Relaxed structures: Fm-3m Pt(100) on P63/mmc Tl(10-10)

10 cells of Pt(100) on 4 of Tl(10-10), with [011] along [0001]; the film is strained by +0.6% and −0.6% in the plane and +0.1% along its normal. The learned potential PET-MAD placed the film on the substrate, for up to three pairs of terminations. DFT then relaxed up to 6 Å on each side of the interface, with the rest of the substrate held and the rest of the film rigid, and the same atoms of each slab alone.

The interface (Pt60Tl32), relaxed in r2SCAN+rVV10:
92
Lattice="0 5.5329 0 -13.9954 0 0 0 0 35.84" pbc="T T F"
Tl -12.259 4.152 7.132
Tl -8.76 4.152 7.132
Tl -5.261 4.152 7.132
Tl -1.762 4.152 7.132
Tl -10.518 1.386 8.074
Tl -7.019 1.386 8.074
Tl -3.52 1.386 8.074
Tl -0.022 1.386 8.074
Tl -10.506 4.151 10.146
Tl -7.007 4.151 10.146
Tl -3.508 4.151 10.146
Tl -0.009 4.151 10.146
Tl -12.26 1.386 11.101
Tl -8.761 1.386 11.101
Tl -5.262 1.386 11.101
Tl -1.763 1.386 11.101
Tl -1.735 4.058 13.239
Tl -12.224 4.099 13.3
Tl -8.732 4.108 13.346
Tl -5.247 4.081 13.265
Tl -3.473 1.247 14.014
Tl -6.936 1.336 13.985
Tl -0.035 1.279 13.986
Tl -10.527 1.364 13.959
Tl -3.543 3.633 16.404
Tl -0.01 3.622 16.489
Tl -8.762 0.801 16.558
Tl -12.386 0.816 16.706
Tl -7.094 3.604 16.703
Tl -5.164 0.828 16.818
Tl -10.503 3.598 16.768
Tl -1.813 0.835 16.869
Pt -8.918 2.218 18.924
Pt -3.338 2.226 18.888
Pt -0.493 2.227 18.925
Pt -8.918 4.959 18.945
Pt -3.337 4.976 18.9
Pt -0.495 4.973 18.934
Pt -11.705 2.219 18.973
Pt -6.142 2.221 18.99
Pt -11.706 4.963 18.986
Pt -6.14 4.966 18.996
Pt -13.133 0.825 20.944
Pt -10.316 0.823 20.945
Pt -4.7 0.826 20.936
Pt -1.927 0.828 20.908
Pt -13.123 3.589 20.947
Pt -4.707 3.591 20.937
Pt -1.925 3.592 20.908
Pt -7.522 0.823 20.952
Pt -10.311 3.585 20.957
Pt -7.531 3.587 20.962
Pt -11.725 2.203 22.895
Pt -8.92 2.201 22.9
Pt -6.112 2.205 22.895
Pt -3.314 2.207 22.885
Pt -0.532 2.207 22.887
Pt -11.726 4.972 22.895
Pt -8.92 4.973 22.899
Pt -6.111 4.971 22.895
Pt -3.314 4.972 22.885
Pt -0.533 4.972 22.887
Pt -13.119 0.823 24.835
Pt -10.32 0.823 24.835
Pt -7.52 0.823 24.835
Pt -4.721 0.823 24.835
Pt -1.922 0.823 24.835
Pt -13.119 3.589 24.835
Pt -10.32 3.589 24.835
Pt -7.52 3.589 24.835
Pt -4.721 3.589 24.835
Pt -1.922 3.589 24.835
Pt -11.718 2.205 26.796
Pt -8.919 2.205 26.796
Pt -6.12 2.205 26.796
Pt -3.321 2.205 26.796
Pt -0.522 2.205 26.796
Pt -11.718 4.972 26.796
Pt -8.919 4.972 26.796
Pt -6.12 4.972 26.796
Pt -3.321 4.972 26.796
Pt -0.522 4.972 26.796
Pt -13.117 0.825 28.709
Pt -10.318 0.825 28.709
Pt -7.519 0.825 28.709
Pt -4.72 0.825 28.709
Pt -1.921 0.825 28.709
Pt -13.117 3.591 28.709
Pt -10.318 3.591 28.709
Pt -7.519 3.591 28.709
Pt -4.72 3.591 28.709
Pt -1.921 3.591 28.709

The strained slab of Fm-3m Pt(100) alone (Pt60), relaxed in r2SCAN+rVV10:
60
Lattice="0 5.5329 0 -13.9954 0 0 0 0 23.04" pbc="T T F"
Pt -11.717 2.2 6.685
Pt -8.918 2.199 6.686
Pt -6.119 2.198 6.686
Pt -3.32 2.198 6.686
Pt -0.521 2.199 6.685
Pt -11.718 4.966 6.685
Pt -8.918 4.965 6.686
Pt -6.119 4.964 6.686
Pt -3.32 4.965 6.686
Pt -0.521 4.966 6.685
Pt -13.117 0.815 8.594
Pt -10.318 0.815 8.594
Pt -7.519 0.815 8.594
Pt -4.72 0.814 8.594
Pt -1.921 0.815 8.594
Pt -13.117 3.582 8.593
Pt -10.318 3.581 8.594
Pt -7.519 3.581 8.594
Pt -4.72 3.581 8.594
Pt -1.921 3.581 8.594
Pt -11.718 2.197 10.54
Pt -8.919 2.196 10.54
Pt -6.12 2.196 10.54
Pt -3.321 2.196 10.54
Pt -0.522 2.196 10.54
Pt -11.718 4.963 10.54
Pt -8.919 4.963 10.54
Pt -6.12 4.962 10.54
Pt -3.321 4.962 10.54
Pt -0.522 4.963 10.54
Pt -13.118 0.812 12.498
Pt -10.319 0.812 12.498
Pt -7.52 0.812 12.498
Pt -4.72 0.812 12.498
Pt -1.921 0.812 12.498
Pt -13.118 3.578 12.498
Pt -10.319 3.578 12.498
Pt -7.52 3.578 12.498
Pt -4.72 3.578 12.498
Pt -1.921 3.578 12.498
Pt -11.717 2.194 14.459
Pt -8.918 2.194 14.459
Pt -6.119 2.194 14.459
Pt -3.32 2.194 14.459
Pt -0.521 2.194 14.459
Pt -11.717 4.961 14.459
Pt -8.918 4.961 14.459
Pt -6.119 4.961 14.459
Pt -3.32 4.961 14.459
Pt -0.521 4.961 14.459
Pt -13.116 0.813 16.371
Pt -10.317 0.813 16.371
Pt -7.518 0.813 16.371
Pt -4.719 0.813 16.371
Pt -1.92 0.813 16.371
Pt -13.116 3.58 16.371
Pt -10.317 3.58 16.371
Pt -7.518 3.58 16.371
Pt -4.719 3.58 16.371
Pt -1.92 3.58 16.371
